Relaxed surfaces of TiTa2CsS6 (P-62m)

Miller indices refer to the conventional cell with roughly a = 5.8 Å, c = 9.1 Å. A slab's termination, or an adsorbate's site, needn't be the most stable one. Unless it was free, the lattice is the bulk crystal's, which may come from another functional.

A (0001) slab (4 Cs, 24 S, 8 Ta and 4 Ti atoms, net moment 9.2 μB), relaxed in r2SCAN:
40
Lattice="5.8345 0 0 0 10.1057 0 0 0 34.2478" pbc="T T F"
Cs 5.823 0 8.514
S 1.965 0 11.127
S 4.851 1.699 11.132
S 1.944 3.363 11.119
S 4.867 5.053 11.121
S 1.944 6.743 11.119
S 4.851 8.407 11.132
Ta 0.006 3.382 12.649
Ti 2.922 5.053 12.645
Ta 0.006 6.724 12.649
Ti 5.831 0 12.664
Ta 2.911 1.697 12.662
Ta 2.911 8.408 12.662
S 1.953 0 14.181
S 4.857 1.7 14.182
S 1.94 3.368 14.188
S 4.875 5.053 14.188
S 1.94 6.738 14.188
S 4.857 8.405 14.182
Cs 0.001 0 17.12
Cs 2.918 5.053 17.128
S 1.957 0 20.059
S 4.858 1.685 20.06
S 1.94 3.352 20.066
S 4.87 5.053 20.067
S 1.94 6.753 20.066
S 4.858 8.42 20.06
Ti 0.005 0 21.603
Ta 2.924 1.671 21.599
Ta 5.828 3.355 21.586
Ti 2.914 5.053 21.583
Ta 5.828 6.75 21.586
Ta 2.924 8.434 21.599
S 1.95 0 23.127
S 4.862 1.69 23.129
S 1.934 3.354 23.116
S 4.882 5.053 23.121
S 1.934 6.752 23.116
S 4.862 8.416 23.129
Cs 2.906 5.053 25.734

A (0001) slab (2 Cs, 12 S, 4 Ta and 2 Ti atoms, net moment 4.7 μB), relaxed in r2SCAN with the first 7 atoms held:
20
Lattice="5.8345 0 0 -2.9173 5.0529 0 0 0 31.3125" pbc="T T F"
Cs 0 0 14.189
S 1.955 0 17.124
S -0.978 1.693 17.124
S 1.94 3.36 17.124
Ti 0 0 18.656
Ta 2.917 1.684 18.656
Ta 0 3.369 18.656
S 1.942 0 8.203
S -0.971 1.682 8.203
S 1.946 3.371 8.203
Ti 0 0 9.729
Ta 2.917 1.684 9.705
Ta 0 3.369 9.705
S 1.961 0 11.261
S -0.98 1.698 11.261
S 1.937 3.355 11.261
S 1.968 0 20.195
S -0.984 1.704 20.195
S 1.933 3.349 20.195
Cs 0 0 22.781
